Relaxed structures: Fm-3m TaC(100) on Fm-3m Pb(100)

5 cells of TaC(100) on 4 of Pb(100), with [031] along [011]; the film is strained by −0.4% and −0.4% in the plane and +0.3% along its normal. The learned potential PET-MAD placed the film on the substrate, for up to three pairs of terminations. DFT then relaxed up to 6 Å on each side of the interface, with the rest of the substrate held and the rest of the film rigid, and the same atoms of each slab alone.

The interface (30 C, 20 Pb and 30 Ta atoms), relaxed in r2SCAN+rVV10:
80
Lattice="7.0181 0 0 0 7.0181 0 0 0 38.4" pbc="T T F"
Pb 3.507 3.505 7.198
Pb 7.016 3.505 7.198
Pb 3.507 7.014 7.198
Pb 7.016 7.014 7.198
Pb 1.749 1.749 9.568
Pb 5.258 1.749 9.568
Pb 1.749 5.258 9.568
Pb 5.258 5.258 9.568
Pb 0 0 12.131
Pb 3.509 0 12.131
Pb 0 3.509 12.131
Pb 3.509 3.509 12.131
Pb 1.759 1.751 14.606
Pb 1.761 5.262 14.554
Pb 5.27 5.265 14.607
Pb 5.266 1.753 14.678
Pb 0.146 3.362 17.241
Pb 3.355 0.188 17.291
Pb 3.666 3.679 17.272
Pb 6.86 6.869 17.263
C 2.498 0.344 19.988
C 5.312 1.742 20.029
C 1.107 3.138 19.991
C 3.915 4.555 19.987
C 6.71 5.946 19.989
Ta 0.406 1.064 20.13
Ta 3.2 2.42 20.131
Ta 5.991 3.853 20.128
Ta 1.801 5.249 20.138
Ta 4.634 6.646 20.132
C 0.4 1.04 22.247
C 3.206 2.442 22.248
C 6.013 3.847 22.247
C 1.804 5.25 22.238
C 4.611 6.654 22.248
Ta 2.512 0.335 22.283
Ta 5.313 1.742 22.293
Ta 1.093 3.148 22.285
Ta 3.906 4.541 22.284
Ta 6.719 5.959 22.284
C 2.504 0.337 24.502
Ta 0.401 1.04 24.47
C 5.312 1.741 24.509
Ta 3.205 2.443 24.469
C 1.103 3.146 24.503
Ta 6.014 3.848 24.47
C 3.908 4.55 24.503
Ta 1.803 5.25 24.462
C 6.717 5.951 24.503
Ta 4.611 6.653 24.469
Ta 2.506 0.338 26.714
C 0.4 1.04 26.714
Ta 5.313 1.742 26.714
C 3.207 2.443 26.714
Ta 1.102 3.145 26.714
C 6.015 3.847 26.714
Ta 3.909 4.549 26.714
C 1.804 5.251 26.714
Ta 6.716 5.952 26.714
C 4.611 6.654 26.714
Ta 0.4 1.04 28.889
Ta 3.207 2.444 28.889
Ta 6.014 3.848 28.889
Ta 1.804 5.251 28.889
Ta 4.611 6.655 28.889
C 2.505 0.339 28.964
C 5.312 1.743 28.964
C 1.101 3.147 28.964
C 3.909 4.55 28.964
C 6.716 5.954 28.964
Ta 2.509 0.343 31.025
Ta 5.317 1.746 31.025
Ta 1.106 3.15 31.025
Ta 3.913 4.554 31.025
Ta 6.72 5.957 31.025
C 0.404 1.043 31.252
C 3.212 2.446 31.252
C 6.019 3.85 31.252
C 1.808 5.253 31.252
C 4.615 6.657 31.252

The strained slab of Fm-3m TaC(100) alone (30 C and 30 Ta atoms), relaxed in r2SCAN+rVV10:
60
Lattice="7.0181 0 0 0 7.0181 0 0 0 25.6" pbc="T T F"
C 2.511 0.336 7.185
C 5.318 1.74 7.185
C 1.107 3.143 7.185
C 3.914 4.547 7.185
C 6.722 5.951 7.185
Ta 0.405 1.038 7.369
Ta 3.213 2.442 7.369
Ta 6.02 3.845 7.369
Ta 1.809 5.249 7.369
Ta 4.616 6.652 7.369
C 0.405 1.038 9.432
C 3.213 2.442 9.432
C 6.02 3.845 9.432
C 1.809 5.249 9.432
C 4.616 6.652 9.432
Ta 2.511 0.336 9.506
Ta 5.318 1.74 9.506
Ta 1.107 3.143 9.506
Ta 3.914 4.547 9.506
Ta 6.722 5.951 9.506
C 2.511 0.336 11.712
Ta 0.405 1.038 11.657
C 5.318 1.74 11.712
Ta 3.212 2.442 11.657
C 1.107 3.144 11.712
Ta 6.02 3.845 11.657
C 3.914 4.547 11.712
Ta 1.809 5.249 11.657
C 6.722 5.951 11.712
Ta 4.616 6.653 11.657
Ta 2.511 0.336 13.912
C 0.405 1.038 13.912
Ta 5.318 1.74 13.912
C 3.213 2.442 13.912
Ta 1.107 3.143 13.912
C 6.02 3.845 13.912
Ta 3.914 4.547 13.912
C 1.809 5.249 13.912
Ta 6.722 5.951 13.912
C 4.616 6.653 13.912
Ta 0.405 1.038 16.087
Ta 3.212 2.442 16.087
Ta 6.02 3.846 16.087
Ta 1.809 5.249 16.087
Ta 4.616 6.653 16.087
C 2.51 0.337 16.162
C 5.317 1.741 16.162
C 1.107 3.145 16.162
C 3.914 4.548 16.162
C 6.721 5.952 16.162
Ta 2.515 0.341 18.222
Ta 5.322 1.745 18.222
Ta 1.111 3.148 18.222
Ta 3.918 4.552 18.222
Ta 6.726 5.955 18.222
C 0.409 1.041 18.449
C 3.217 2.444 18.449
C 6.024 3.848 18.449
C 1.813 5.252 18.449
C 4.62 6.655 18.449
